Relaxed structures: amorphous SiO2/HfO2 with an oxide layer of 50% Eu and 50% Ga

Each slab has the added oxide between SiO2 below and HfO2 above. Learned potentials melted, quenched and relaxed it. DFT then relaxed only its middle, for up to 12 steps.

A slab (Eu4Ga4Hf24O108Si24), relaxed in r2SCAN:
164
Lattice="10.5 0 0 0 10.5 0 0 0 29" pbc="T T F"
O 8.34 2.939 5.191
O 9.342 5.638 5.43
O 2.795 9.296 5.621
O 4.373 0.968 5.779
O 0.444 3.66 5.789
O 0.24 7.899 5.755
Si 9.357 4.074 5.877
O 2.63 5.498 5.895
O 7.881 7.636 6.151
O 5.598 9.187 6.201
O 5.832 3.13 6.319
Si 9.432 7.019 6.298
Si 4.148 9.952 6.326
O 2.979 3.093 6.396
Si 1.805 4.212 6.521
O 5.072 6.774 6.489
Si 1.552 8.604 6.494
Si 4.413 2.364 6.627
Si 7.42 2.819 6.599
Si 6.339 7.835 6.765
Si 3.541 6.37 6.944
O 8.438 3.956 7.275
O 2.469 7.542 7.358
O 0.802 9.751 7.357
O 7.462 1.465 7.532
O 9.897 6.681 7.838
O 3.784 10.035 7.919
O 1.189 4.68 7.978
O 4.423 2.023 8.216
O 3.766 5.393 8.218
O 6.7 7.83 8.343
Si 0.62 0.262 8.597
O 9.77 1.144 8.583
O 1.883 1.278 8.597
Si 3.447 0.871 8.78
Si 0.252 5.694 8.839
Si 8.202 1.289 8.987
O 5.961 5.182 9.445
Si 6.458 6.79 9.587
Si 4.402 5.669 9.681
O 7.859 2.623 9.779
O 1.268 6.582 9.785
O 9.729 5.072 9.925
O 8.089 10.468 9.965
O 4.919 7.204 10.063
O 0.294 10.075 10.099
O 3.899 0.638 10.309
O 7.737 6.638 10.536
O 3.342 5.256 10.85
Si 9.429 10.425 10.974
Si 8.768 5.509 11.159
Si 1.951 6.209 11.208
Si 8.136 2.562 11.366
O 9.345 1.467 11.623
Si 3.387 0.866 11.831
O 8.309 4.089 11.818
O 2.33 2.048 11.871
O 6.779 2.048 12.033
O 2.429 7.487 12.047
O 1.134 5.202 12.117
O 9.243 9.328 12.155
O 2.76 9.985 12.327
O 9.221 6.258 12.5
O 4.596 1.173 12.925
Eu 2.571 3.857 12.925
Si 3.11 8.586 13.016
Si 5.73 2.3 13.209
O 4.997 3.762 13.279
O 4.654 8.279 13.301
Si 9.036 9.123 13.761
Si 8.688 6.259 14.04
O 7.056 6.419 14.135
O 7.418 9.305 14.118
Ga 6.052 7.902 14.382
O 9.398 7.691 14.467
O 2.32 8.75 14.479
O 9.954 10.212 14.52
O 6.588 2.138 14.589
O 3.295 5.724 14.601
Ga 4.449 4.368 14.991
O 9.088 4.998 14.969
O 3.025 3.113 15.098
Ga 1.038 9.872 15.333
Eu 6.827 0.213 15.751
Eu 7.743 3.576 15.96
Eu 2.694 7.135 16.073
O 5.464 8.367 16.116
Ga 3.086 1.825 16.343
O 5.65 4.569 16.299
O 1.414 0.901 16.383
O 4.799 1.063 16.427
O 8.627 1.428 16.509
O 0.972 8.6 16.664
Hf 10.172 1.423 17.791
O 1.3 6.285 17.899
O 3.935 6.564 17.931
O 6.577 10.105 17.946
O 3.649 2.772 18.006
O 0.955 3.062 18.027
O 8.986 3.43 17.951
O 6.326 2.926 18.121
O 6.44 6.471 18.095
O 9.223 6.458 18.098
O 9.517 9.908 18.122
Hf 5.372 8.269 18.164
O 3.971 9.867 18.207
Hf 5.325 4.794 18.317
Hf 10.449 8.079 18.259
Hf 5.19 1.192 18.445
Hf 10.493 4.781 18.506
O 1.444 0.961 19.298
Hf 2.38 2.824 19.542
O 1.487 8.267 19.538
Hf 7.967 10.028 19.526
Hf 7.784 2.976 19.592
Hf 2.672 6.426 19.555
Hf 7.825 6.525 19.589
O 6.779 8.334 19.677
Hf 2.658 9.915 19.657
O 9.247 1.387 19.773
O 6.733 4.74 19.811
O 6.722 1.182 19.88
O 1.466 4.7 19.895
O 3.988 4.757 19.915
O 4.009 8.101 20.047
O 9.246 8.207 20.043
O 3.905 1.235 20.074
O 9.247 4.752 20.093
O 2.83 2.975 21.679
O 8.082 2.974 21.669
O 2.831 6.474 21.68
O 8.082 6.474 21.669
O 2.83 9.976 21.68
O 8.081 9.976 21.67
O 0.109 2.971 21.87
O 5.356 2.97 21.875
O 0.11 6.472 21.868
O 5.356 6.469 21.873
O 0.108 9.97 21.871
O 5.356 9.97 21.875
Hf 4.243 1.221 22.166
Hf 9.495 1.221 22.154
Hf 4.243 4.72 22.166
Hf 9.495 4.721 22.154
Hf 4.244 8.22 22.165
Hf 9.496 8.22 22.154
Hf 1.578 2.97 23.262
Hf 6.832 2.969 23.256
Hf 1.577 6.47 23.262
Hf 6.832 6.469 23.255
Hf 1.578 9.969 23.262
Hf 6.832 9.969 23.256
O 2.872 1.223 23.639
O 8.125 1.223 23.627
O 2.872 4.72 23.638
O 8.125 4.722 23.625
O 2.873 8.223 23.636
O 8.124 8.222 23.624
O 0.431 1.22 23.682
O 5.685 1.219 23.687
O 0.431 4.721 23.684
O 5.685 4.72 23.687
O 0.431 8.219 23.684
O 5.685 8.219 23.687

A slab (Eu4Ga4Hf24O108Si24), relaxed in r2SCAN:
164
Lattice="10.5 0 0 0 10.5 0 0 0 29" pbc="T T F"
O 6.88 1.986 5.284
O 9.453 3.037 5.273
O 0.9 5.006 5.377
O 8.8 5.603 5.498
O 7.811 8.13 5.519
O 8.746 0.333 5.657
O 3.539 5.602 5.675
O 6.226 5.941 5.777
O 4.389 0.881 5.936
Si 8.409 1.913 5.86
Si 9.922 4.499 5.894
O 1.839 7.519 5.888
O 4.967 3.49 5.983
Si 2.026 5.938 6.141
Si 7.684 6.596 6.12
Si 5.539 1.998 6.207
O 10.185 8.838 6.206
O 2.057 10.131 6.188
Si 4.941 5.082 6.293
Si 8.664 9.329 6.267
Si 1.22 8.806 6.63
Si 3.386 0.126 6.978
O 8.416 2.32 7.431
O 10.035 4.465 7.522
O 1.813 5.718 7.742
O 7.998 6.759 7.735
O 3.985 9.291 7.663
O 5.978 1.661 7.752
O 8.048 9.364 7.787
O 4.933 5.23 7.897
O 3.024 1.074 8.221
O 1.68 3.224 8.32
O 1.264 8.725 8.252
Si 0.859 4.606 8.436
O 5.887 7.891 8.446
Si 7.259 2.281 8.546
Si 7.469 8.053 8.587
O 6.766 3.757 9.021
Si 4.512 8.521 8.965
Si 2.764 2.367 9.134
Si 5.258 4.341 9.201
O 4.147 3.166 9.403
O 3.293 7.558 9.357
Si 1.856 8.273 9.681
O 7.527 1.424 9.848
O 0.443 4.81 9.968
O 8.048 8.098 10.089
O 2.019 2.019 10.524
O 5.248 5.297 10.495
O 1.086 7.095 10.528
O 4.92 9.154 10.469
O 9.878 1.486 10.811
O 1.799 9.416 10.796
Si 1.236 5.565 11.165
Si 8.312 1.31 11.257
O 2.755 5.043 11.322
Si 0.728 2.068 11.466
Si 7.997 8.675 11.602
O 8.053 10.263 11.683
Si 4.267 5.472 11.781
Si 5.016 8.436 11.934
O 4.143 7.085 12.055
O 0.45 3.521 12.151
O 6.61 8.071 12.261
O 7.837 2.294 12.42
Eu 0.885 8.417 12.548
O 0.67 6.001 12.638
O 9.135 8.114 12.604
O 1.063 1.057 12.717
O 4.88 4.679 13.025
O 4.574 9.31 13.237
O 8.4 5.143 13.383
Hf 10.202 4.584 13.733
Eu 6.636 3.588 13.766
Si 1.306 1.575 14.226
Eu 7.888 7.159 14.447
O 2.832 1.322 14.686
O 0.72 3.002 14.701
O 1.536 8.532 14.659
Si 5.206 9.012 14.737
O 6.688 9.662 14.857
O 5.496 7.406 14.987
O 0.446 0.583 15.2
O -0.001 6.024 15.21
O 5.678 2.144 15.305
O 6.934 5.216 15.527
O 4.205 9.587 15.848
Ga 6.631 0.724 15.936
Hf 2.278 10.07 15.857
O 9.142 3.819 15.953
Ga 0.541 7.724 16.048
O 9.213 8.311 16.007
O 8.44 0.99 16.097
O 3.478 4.962 16.242
Hf 5.242 5.935 16.389
Eu 3.643 2.632 16.514
Hf 10.075 1.908 16.593
Ga 0.039 5.009 16.795
O 2.061 1.016 17.246
O 1.283 9.043 17.231
Hf 7.792 4.551 17.387
O 0.865 3.493 17.491
O 5.814 4.06 17.526
O 1.198 6.43 17.541
Hf 8.662 9.614 17.484
O 6.697 10.249 17.623
O 6.746 6.545 17.677
O 10.06 0.428 18.023
Ga 2.757 5.456 17.962
O 9.308 5.673 18.095
O 4.18 6.704 18.128
O 4.67 1.707 18.19
O 8.86 3.049 18.42
O 3.385 4.039 18.911
O 9.055 8.318 18.868
Hf 1.569 10.365 18.919
O 3.486 9.976 19.05
Hf 5.347 0.046 19.239
Hf 5.177 3.32 19.345
Hf 0.08 3.333 19.416
Hf 5.714 6.898 19.352
Hf 10.457 7.037 19.377
O 1.145 1.702 19.839
O 6.223 8.72 19.837
O 6.336 5.056 19.885
O 0.854 5.152 19.864
O 1.146 8.546 19.851
O 6.301 1.694 19.96
O 5.078 3.399 21.502
O 10.327 3.395 21.494
O 5.078 6.9 21.501
O 10.326 6.898 21.494
O 5.079 10.402 21.501
O 10.328 10.399 21.498
O 2.358 3.401 21.689
O 7.607 3.402 21.695
O 2.357 6.899 21.694
O 7.607 6.903 21.701
O 2.359 10.398 21.692
O 7.608 10.404 21.696
Hf 1.243 1.649 21.975
Hf 6.492 1.652 21.985
Hf 1.245 5.148 21.976
Hf 6.495 5.152 21.986
Hf 1.245 8.649 21.977
Hf 6.496 8.653 21.984
Hf 3.829 3.399 23.084
Hf 9.083 3.399 23.082
Hf 3.831 6.898 23.086
Hf 9.085 6.9 23.085
Hf 3.831 10.399 23.084
Hf 9.082 10.402 23.084
O 5.128 1.649 23.461
O 2.686 1.652 23.501
O 7.937 1.653 23.509
O 10.38 1.65 23.454
O 2.686 5.149 23.506
O 10.381 5.147 23.451
O 5.129 5.151 23.46
O 7.939 5.15 23.512
O 5.129 8.649 23.457
O 10.381 8.645 23.453
O 2.686 8.65 23.507
O 7.939 8.656 23.511

A slab (Eu4Ga4Hf24O108Si24), relaxed in r2SCAN:
164
Lattice="10.5 0 0 0 10.5 0 0 0 29" pbc="T T F"
O 8.882 0.385 5.106
O 0.942 1.291 5.199
O 3.593 0.827 5.333
O 0.524 9.231 5.328
O 6.196 0.616 5.418
O 0.556 6.672 5.56
Si 10.387 0.167 5.686
O 2.601 3.229 5.841
Si 2.325 1.642 5.942
O 7.774 2.646 5.899
Si 7.65 1.052 5.952
O 9.667 4.363 6.057
O 2.803 8.039 6.065
O 5.389 7.23 6.248
Si 1.197 8.036 6.181
Si 4.857 0.524 6.316
O 7.023 5.058 6.322
Si 0.125 5.529 6.627
Si 8.195 3.984 6.678
O 4.294 5.002 6.653
Si 5.708 5.776 6.91
Si 4.173 8.086 6.925
O 4.696 9.592 7.018
Si 2.924 4.26 7.056
O 10.269 0.291 7.296
O 1.544 5.079 7.287
O 7.701 0.554 7.504
O 2.305 1.253 7.545
O 4.858 1.587 7.574
O 9.619 6.216 7.72
O 0.794 8.129 7.778
O 8.791 8.791 8.2
Si 8.999 10.402 8.206
O 8.339 3.732 8.275
O 3.883 7.493 8.419
Si 3.509 1.893 8.452
O 3.242 3.494 8.461
O 5.988 5.991 8.497
Si 9.894 7.629 8.457
Si 5.108 7.043 9.405
O 9.399 0.281 9.706
O 3.404 1.222 9.871
Si 8.48 3.918 9.934
O 5.934 8.324 9.949
O 10.156 7.218 9.996
O 9.982 4.559 10.211
O 8.295 2.356 10.613
O 4.492 6.258 10.668
Si 0.19 5.92 10.833
Si 8.514 0.741 10.947
O 1.821 5.781 10.876
O 7.235 10.284 11.115
O 7.606 4.534 11.19
Si 3.108 1.57 11.413
Si 6.363 8.915 11.432
Si 3.172 6.28 11.65
O 1.737 2.417 11.784
O 4.327 2.532 11.836
O 2.815 0.091 12.044
O 2.928 7.848 12.059
O 9.319 0.972 12.328
O 7.084 7.745 12.256
O 5.059 9.385 12.288
O 10.233 6.174 12.361
Hf 8.407 3.123 12.747
O 0.073 8.776 12.723
Si 3.486 9.26 12.668
O 3.771 5.394 12.86
Eu 6.22 5.875 13.034
Si 1.195 2.626 13.315
O 10.285 3.384 13.376
Ga 4.148 3.273 13.473
Si 10.409 7.359 13.458
Ga 10.296 10.387 13.468
O 7.245 1.917 13.682
O 1.077 1.127 13.964
O 7.724 4.508 13.991
O 2.389 3.298 14.246
O 4.453 1.505 14.268
O 3.143 9.264 14.272
O 1.136 6.968 14.492
O 9.159 7.184 14.49
O 5.085 4.279 14.692
O 6.895 9.63 14.855
Hf 6.179 0.91 15.033
O 6.509 6.7 15.146
Ga 7.764 8.14 15.236
O 9.804 9.935 15.15
Eu 2.777 0.875 15.605
Ga 6.736 4.087 15.577
Hf 2.512 7.898 15.735
O 3.998 6.724 16.035
Eu 3.173 4.656 16.198
Eu 10.052 5.754 16.165
O 6.515 2.428 16.351
Si 9.95 0.086 16.605
O 4.823 0.516 16.659
O 0.883 3.959 16.674
O 7.935 4.856 16.814
O 0.763 1.07 16.889
O 8.047 7.62 17.035
O 2.573 9.472 17.01
O 8.603 0.848 17.058
O 1.486 6.627 17.063
O 3.227 2.613 17.233
Hf 6.092 6.517 17.159
O 5.254 4.61 17.401
O 10.163 9.298 17.619
O 5.381 8.176 17.901
Hf 5.188 2.395 17.958
Hf 1.224 2.785 18.186
Hf 4.388 9.797 18.228
O 9.836 5.937 18.53
O 9.747 3.097 18.728
Hf 8.332 4.536 18.79
Hf 8.748 8.037 18.878
O 2.821 0.661 19.006
O 5.631 0.755 18.975
Hf 8.624 1.216 19.016
O 2.196 4.538 19.037
Hf 1.305 6.47 19.05
Hf 1.253 9.763 18.966
O 7.101 2.866 19.106
O 7.098 6.262 19.068
O 2.713 8.068 19.136
O 7.81 9.754 19.348
O 0.018 0.773 19.442
O 0.159 8.087 19.663
O 4.587 2.841 20.094
O 4.552 6.194 20.363
O 4.559 9.622 20.381
O 8.014 4.536 20.83
Hf 3.562 1.017 20.921
O 7.937 1.135 20.931
Hf 3.493 4.461 20.863
O 8.002 7.832 20.854
O 2.218 2.684 20.958
O 2.123 6.235 20.965
Hf 3.617 7.906 20.996
O 2.095 9.781 20.973
Hf 6.502 2.736 21.2
Hf 6.502 6.239 21.199
Hf 6.502 9.737 21.203
O 5.612 0.987 21.825
O 5.614 4.487 21.818
O 5.612 7.987 21.826
O 10.087 2.727 21.856
O 10.086 6.233 21.859
O 10.086 9.731 21.868
Hf 9.024 0.985 22.572
Hf 9.026 4.485 22.559
Hf 9.024 7.985 22.568
O 2.664 0.983 22.745
O 2.666 4.487 22.744
Hf 1.338 2.732 22.793
Hf 1.339 6.234 22.794
O 2.668 7.985 22.756
Hf 1.339 9.731 22.798
O 7.81 2.735 22.919
O 7.808 6.229 22.915
O 7.808 9.731 22.925
O 0.299 0.985 23.641
O 0.299 4.48 23.632
O 0.298 7.979 23.64

A slab (Eu4Ga4Hf24O108Si24), relaxed in r2SCAN:
164
Lattice="10.5 0 0 0 10.5 0 0 0 29" pbc="T T F"
O 8.595 2.858 5.367
O 0.786 3.398 5.543
O 10.207 0.818 5.631
O 5.875 2.416 5.688
O 2.65 5.409 5.706
O 3.262 2.797 5.842
O 3.583 8.041 5.915
O 1.741 9.798 5.907
Si 10.053 2.413 5.969
O 4.184 0.282 6.127
Si 2.167 3.931 6.247
Si 7.246 3.088 6.268
O 9.866 8.601 6.325
Si 4.482 1.883 6.372
Si 0.245 10.005 6.441
O 5.073 6.066 6.479
Si 3.532 6.531 6.519
O 7.477 7.368 6.517
Si 3.209 9.513 6.503
O 7.181 4.684 6.551
Si 6.567 6.095 7.054
Si 8.673 8.107 7.349
O 10.048 2.59 7.579
O 7.49 2.323 7.677
O 2.063 4.099 7.881
O 4.572 2.184 7.962
O 2.935 6.519 8.04
O 0.291 10.341 8.032
O 3.147 9.309 8.105
O 8.343 9.506 8.144
Si 8.811 2.454 8.599
O 8.938 7.068 8.618
O 6.499 6.269 8.675
Si 2.335 5.307 8.952
Si 9.527 10.202 9.041
O 9.016 1.157 9.522
Si 4.586 1.981 9.522
O 8.579 3.718 9.522
Si 7.729 6.788 9.648
Si 3.734 9.611 9.627
O 4.817 0.363 9.71
O 3.593 4.918 9.903
O 5.567 3.215 10.011
O 1.12 5.495 10.014
O 4.392 8.245 10.232
O 3.164 2.29 10.296
O 9.841 9.348 10.348
O 6.98 8.003 10.427
O 2.577 10.024 10.691
Si 4.876 4.499 10.783
O 8.276 5.84 10.795
Si 8.462 4.253 11.038
Si 5.568 7.582 11.119
O 5.484 5.935 11.239
Si 0.742 4.987 11.532
O 9.943 4.06 11.656
Si 2.998 2.837 11.815
O 7.336 3.711 11.987
O 1.862 3.935 12.084
Ga 9.817 9.504 12.136
O 4.375 3.691 12.164
Si 2.396 10.314 12.284
O 0.516 6.296 12.481
O 8.774 7.842 12.55
O 0.851 10.268 12.641
O 2.846 1.453 12.701
O 5.672 8.139 12.652
O 8.388 10.276 13.104
O 3.36 9.431 13.214
Ga 7.309 8.718 13.395
Si 9.826 6.904 13.454
Eu 6.417 3.551 13.952
O 6.792 1.458 14.095
O 9.035 5.779 14.263
O 10.405 8.165 14.327
Si 8.234 0.84 14.4
O 9.619 1.758 14.528
Hf 4.482 8.493 14.665
O 4.364 3.505 14.988
O 6.405 8.849 14.982
Eu 3.199 1.599 15.191
O 4.402 6.61 15.243
O 1.107 0.259 15.761
O 7.583 3.501 15.787
O 3.695 9.918 15.836
O 8.304 10.483 15.761
Si 0.085 1.518 15.881
O 1.199 2.788 15.856
Eu 9.827 4.424 15.861
Ga 4.334 4.973 16.062
Ga 10.204 7.989 16.118
O 0.588 6.369 16.248
O 9.585 1.938 17.126
O 8.636 8.162 17.137
Hf 7.243 9.928 17.341
O 3.491 1.619 17.373
O 3.072 4.829 17.423
Hf 2.295 9.978 17.414
O 5.688 4.724 17.472
O 6.322 1.253 17.62
O 8.497 4.842 17.623
O 3.107 8.063 17.606
O 0.667 8.609 17.624
Hf 7.221 3.129 17.737
O 5.863 8.485 17.684
Eu 7.124 6.602 17.804
O 0.627 4.592 17.917
Hf 1.806 6.511 17.944
Hf 1.921 2.972 18.121
O 1.189 1.116 18.188
O 8.593 10.159 18.795
Hf 4.727 1.279 19.125
O 3.421 10.12 19.076
Hf 9.934 1.256 19.192
Hf 4.459 4.809 19.246
Hf 4.485 8.315 19.184
Hf 9.757 8.394 19.203
O 8.578 2.949 19.255
Hf 9.668 4.779 19.282
O 3.304 6.438 19.429
O 8.634 6.652 19.427
O 3.363 3.087 19.465
O 5.888 3.097 19.52
O 5.794 6.524 19.623
O 0.611 6.66 19.564
O 0.582 3.015 19.734
O 5.807 10.089 19.695
O 0.401 9.976 19.808
O 4.661 1.304 21.318
O 9.912 1.309 21.312
O 4.657 4.807 21.315
O 9.906 4.809 21.313
O 4.66 8.307 21.318
O 9.909 8.301 21.315
O 1.937 1.302 21.514
O 7.189 1.304 21.504
O 1.935 4.804 21.518
O 7.185 4.803 21.506
O 1.937 8.297 21.516
O 7.186 8.304 21.506
Hf 0.822 3.053 21.799
Hf 6.071 3.053 21.796
Hf 0.821 6.55 21.805
Hf 6.07 6.553 21.795
Hf 0.824 10.051 21.799
Hf 6.07 10.054 21.799
Hf 3.408 1.301 22.903
Hf 8.658 1.304 22.895
Hf 3.409 4.801 22.904
Hf 8.655 4.803 22.896
Hf 3.408 8.3 22.905
Hf 8.656 8.302 22.897
O 2.26 3.052 23.33
O 4.701 3.052 23.269
O 7.508 3.053 23.322
O 9.949 3.055 23.268
O 2.261 6.551 23.336
O 4.704 6.553 23.272
O 7.509 6.554 23.321
O 9.95 6.552 23.277
O 2.259 10.049 23.328
O 4.702 10.056 23.275
O 7.509 10.054 23.323
O 9.95 10.056 23.265

A slab (Eu4Ga4Hf24O108Si24), relaxed in r2SCAN:
164
Lattice="10.5 0 0 0 10.5 0 0 0 29" pbc="T T F"
O 2.804 2.815 5.307
O 8.186 3.61 5.289
O 4.209 0.537 5.518
O 5.684 2.677 5.455
O 9.304 6.249 5.545
O 0.268 4.088 5.628
O 7.726 0.898 5.673
O 0.856 7.983 5.73
Si 4.201 2.12 5.88
Si 7.235 2.443 5.963
Si 9.264 4.665 5.962
O 3.549 8.567 6.038
O 8.827 8.846 5.972
O 6.186 9.282 5.951
Si 1.425 3.113 6.199
Si 9.853 7.605 6.281
Si 4.667 9.713 6.339
Si 7.643 9.903 6.364
O 0.707 1.694 6.593
Si 2.077 8.446 6.714
O 1.689 9.894 7.318
O 4.124 2.274 7.486
O 8.797 4.752 7.517
O 7.365 2.613 7.585
O 1.978 3.761 7.584
Si 0.971 0.713 7.876
O 2.145 7.383 7.946
O 10.065 7.369 7.908
O 4.688 10.034 7.928
O 7.71 10.076 7.975
Si 2.926 2.761 8.453
Si 7.881 3.848 8.503
O 10.11 0.345 8.639
Si 6.185 10.078 8.755
O 1.993 1.491 8.883
O 6.454 4.5 8.933
Si 0.854 7.152 8.911
O 6.148 0.905 9.712
O 5.073 6.487 9.739
O 6.092 8.78 9.701
O 3.559 3.27 9.818
O 8.695 3.628 9.885
O 0.357 8.414 9.887
O 1.217 6.023 9.964
Si 10.469 9.981 10.113
Si 5.881 5.203 10.245
O 3.462 8.61 10.222
Si 4.933 7.926 10.485
O 1.419 10.451 10.762
O 9.211 10.255 11.119
O 7.23 5.375 11.243
Si 2.811 9.748 11.231
Si 5.728 0.745 11.265
Si 8.606 4.409 11.32
O 4.17 0.273 11.41
Si 3.465 3.681 11.389
O 4.912 4.52 11.361
O 1.959 4.261 11.53
Si 0.981 5.522 11.494
O 9.871 5.386 11.563
O 6.591 10.057 11.968
O 5.231 7.703 12.058
O 6.094 1.979 12.238
Si 8.189 9.852 12.36
O 3.497 2.635 12.585
O 8.596 3.446 12.564
O 8.289 8.304 12.676
O 2.713 9.128 12.686
O 1.375 6.28 12.905
Eu 5.961 5.86 13.336
Ga 7.57 2.325 13.543
O 3.884 5.404 13.488
O 8.261 0.445 13.64
Eu 4.584 9.402 13.629
Ga 4.822 2.455 13.771
Si 2.436 5.591 14.028
O 0.292 9.418 14.072
O 6.184 3.594 14.202
Eu 9.604 7.588 14.217
O 4.735 0.91 14.779
O 1.855 4.323 14.847
O 7.575 5.954 14.869
O 8.418 2.432 15.235
O 10.07 5.617 15.2
O 5.136 7.831 15.167
O 2.453 6.634 15.335
Si 1.085 9.535 15.434
O 2.717 9.464 15.455
O 8.35 8.81 15.646
Hf 8.62 4.399 15.792
Hf 8.565 0.341 15.858
O 0.397 0.317 16.252
O 0.65 8.173 16.343
Hf 1.091 5.34 16.407
Hf 3.611 7.876 16.457
O 6.803 0.296 16.577
Ga 5.028 0.66 16.65
Eu 6.923 7.313 16.614
O 10.433 3.792 16.951
O 7.938 5.346 17.366
O 4.755 6.452 17.496
O 4.31 2.038 17.581
O 4.37 9.524 17.558
O 9.002 1.685 17.753
O 9.49 9.52 18.047
O 10.389 6.138 18.111
O 2.27 4.794 18.239
Hf 0.243 0.775 18.254
O 2.499 7.521 18.334
Hf 0.443 8.046 18.353
Ga 0.677 3.897 18.674
O 1.55 2.229 18.888
O 7.444 7.557 18.902
O 1.556 9.807 18.908
Hf 3.779 5.959 19.126
Hf 3.545 2.434 19.284
Hf 8.494 5.688 19.277
Hf 3.471 9.354 19.391
Hf 8.104 2.167 19.521
O 7.394 4.028 19.514
O 7.084 0.486 19.553
Hf 8.188 9.327 19.554
O 4.2 0.644 19.923
O 9.884 4.112 19.905
O 4.404 4.157 19.86
O 9.702 0.716 20.003
O 4.473 7.692 19.971
O 9.771 7.771 19.994
O 3.28 2.385 21.563
O 8.531 2.393 21.566
O 3.286 5.891 21.562
O 8.534 5.89 21.567
O 3.284 9.397 21.566
O 8.535 9.39 21.567
O 0.559 2.391 21.762
O 5.809 2.389 21.76
O 0.561 5.889 21.756
O 5.811 5.891 21.763
O 0.561 9.39 21.764
O 5.813 9.391 21.757
Hf 4.694 0.639 22.05
Hf 4.698 4.139 22.046
Hf 4.699 7.641 22.048
Hf 9.947 0.64 22.05
Hf 9.945 4.14 22.05
Hf 9.947 7.639 22.05
Hf 2.032 2.389 23.149
Hf 2.033 5.888 23.145
Hf 7.282 9.39 23.15
Hf 7.28 2.389 23.15
Hf 7.284 5.889 23.153
Hf 2.033 9.39 23.151
O 3.326 0.641 23.526
O 8.574 0.642 23.521
O 3.327 4.139 23.516
O 8.576 4.141 23.525
O 3.327 7.642 23.517
O 8.577 7.64 23.523
O 0.884 0.64 23.578
O 6.133 0.639 23.576
O 0.886 4.142 23.575
O 6.135 4.14 23.575
O 0.886 7.637 23.576
O 6.136 7.643 23.578

A slab (Eu4Ga4Hf24O108Si24), relaxed in r2SCAN:
164
Lattice="10.5 0 0 0 10.5 0 0 0 29" pbc="T T F"
O 7.322 1.73 5.307
O 6.641 9.567 5.387
O 9.236 10.458 5.416
O 0.609 8.67 5.532
O 7.77 4.581 5.625
O 7.495 7.1 5.573
O 1.306 0.767 5.776
O 10.034 6.24 5.839
Si 7.697 0.242 5.86
O 2.22 6.694 6.033
O 4.83 7.526 5.975
Si 6.352 8.117 6.119
Si 0.179 10.134 6.071
O 3.028 2.708 6.246
Si 7.357 3.101 6.214
Si 8.454 5.959 6.215
O 4.219 4.967 6.335
Si 0.727 7.261 6.333
Si 3.73 6.478 6.599
O 5.844 3.1 6.831
Si 1.938 1.7 6.948
Si 4.263 3.494 7.002
O 8.655 2.882 7.142
O 7.672 0.173 7.494
O 0.671 2.4 7.749
O 6.643 8.289 7.702
O 0.143 10.117 7.701
O 8.443 6.073 7.849
O 0.541 7.594 7.933
O 2.887 0.908 8.034
O 3.634 6.554 8.197
Si 9.725 2.888 8.33
Si 7.491 9.409 8.503
O 3.903 3.24 8.594
Si 0.024 8.908 8.781
O 8.917 8.806 8.945
O 10.012 4.357 8.965
Si 3.512 1.723 9.3
Si 8.9 5.47 9.264
O 4.68 8.498 9.356
O 8.885 2.133 9.508
O 4.771 0.737 9.603
Si 4.119 6.991 9.664
O 6.8 9.787 9.924
O 7.74 4.567 9.973
O 0.671 9.298 10.233
Si 5.2 9.795 10.158
O 4.956 5.787 10.314
O 9.494 6.591 10.263
Si 8.056 3.062 10.593
O 2.999 2.241 10.713
O 3.07 7.417 10.906
O 6.63 2.547 11.07
Eu 4.766 3.71 11.086
O 7.282 6.953 11.499
O 10.135 0.844 11.62
Si 8.889 7.235 11.62
Si 10.437 9.764 11.633
O 4.622 9.531 11.687
O 9.21 3.274 11.763
O 9.127 8.837 11.758
Si 3.825 8.154 12.136
Si 9.821 2.059 12.629
Si 6.289 6.405 12.63
O 6.001 4.811 12.8
O 4.922 7.201 12.824
O 9.569 6.549 12.896
O 0.753 9.652 13.043
O 2.875 8.357 13.411
O 3.803 3.281 13.499
O 8.569 1.619 13.621
O 0.618 2.479 13.595
Ga 2.461 2.132 13.975
O 7.068 6.859 14.008
Si 1.992 9.52 14.058
O 2.936 0.349 14.207
O 8.714 4.118 14.372
Ga 5.183 4.162 14.378
Ga 8.814 5.97 14.42
Si 7.968 2.712 14.666
O 6.337 2.657 14.816
O 0.149 5.91 15.332
Eu 5.502 0.27 15.494
O 5.037 5.61 15.498
O 1.48 9.018 15.562
O 7.006 9.209 15.617
Eu 0.203 3.701 15.704
Hf 6.089 7.283 15.755
O 2.236 2.464 15.861
O 4.444 8.88 15.961
O 8.685 2.314 16.069
O 7.966 6.163 16.074
Ga 0.599 7.457 16.117
O 6.669 0.831 17.443
O 3.951 0.604 17.501
O 1.892 7.317 17.492
O 9.785 7.646 17.525
O 1.674 4.248 17.634
Hf 3.231 9.018 17.558
Eu 8.105 9.392 17.566
Hf 2.964 2.463 17.729
O 9.56 4.091 17.742
O 6.891 7.435 17.704
O 9.48 0.655 17.832
O 4.227 4.041 17.78
O 7.039 4.026 17.791
O 4.33 7.289 17.836
Hf 8.175 2.306 18.036
Hf 8.137 5.722 17.997
Hf 3.027 5.718 18.178
O 1.467 9.485 18.735
O 1.421 2.134 18.966
Hf 5.471 0.595 19.165
Hf 0.4 7.639 19.219
Hf 0.231 0.49 19.296
Hf 5.643 4.002 19.282
Hf 0.356 4.107 19.252
Hf 5.668 7.588 19.316
O 6.647 9.409 19.329
O 6.706 2.223 19.534
O 6.729 5.791 19.532
O 4.139 9.27 19.503
O 4.158 2.269 19.636
O 1.534 5.867 19.561
O 9.513 5.882 19.621
O 9.48 2.392 19.733
O 9.596 9.224 19.749
O 4.221 5.712 19.782
O 5.362 0.548 21.349
O 5.36 4.051 21.35
O 5.362 7.547 21.348
O 0.113 0.548 21.36
O 0.112 4.046 21.356
O 0.114 7.552 21.355
O 8.088 0.549 21.55
O 2.835 0.552 21.542
O 2.831 4.049 21.541
O 8.086 4.05 21.549
O 2.836 7.55 21.549
O 8.084 7.552 21.544
Hf 3.951 2.301 21.829
Hf 9.203 2.3 21.841
Hf 3.948 5.798 21.831
Hf 9.199 5.802 21.835
Hf 3.951 9.301 21.829
Hf 9.203 9.299 21.84
Hf 1.369 0.548 22.941
Hf 6.615 0.548 22.936
Hf 1.365 4.048 22.939
Hf 6.612 4.049 22.936
Hf 1.365 7.549 22.94
Hf 6.612 7.549 22.934
O 0.07 2.3 23.317
O 5.319 2.302 23.303
O 0.067 5.803 23.308
O 5.315 5.8 23.306
O 0.073 9.298 23.315
O 5.319 9.3 23.303
O 2.514 2.299 23.358
O 7.76 2.299 23.362
O 2.509 5.795 23.36
O 7.757 5.802 23.359
O 2.515 9.302 23.359
O 7.761 9.297 23.362
